Relaxed crystal structures

Na2Ti6O13 (C2/m), relaxed in HSE06:
{"group": "C2/m", "cell": {"a": 15.117, "b": 3.72, "c": 9.167, "beta": 99.12}, "sites": [["Na", "4i", 0.4624, 0, 0.2689], ["Ti", "4i", 0.1146, 0, 0.0951], ["Ti", "4i", 0.1663, 0, 0.4355], ["Ti", "4i", 0.2273, 0, 0.7707], ["O", "2a", 0, 0, 0], ["O", "4i", 0.0711, 0, 0.2916], ["O", "4i", 0.1274, 0, 0.6134], ["O", "4i", 0.1625, 0, 0.9119], ["O", "4i", 0.2403, 0, 0.2451], ["O", "4i", 0.2971, 0, 0.5712], ["O", "4i", 0.3556, 0, 0.8829]]}
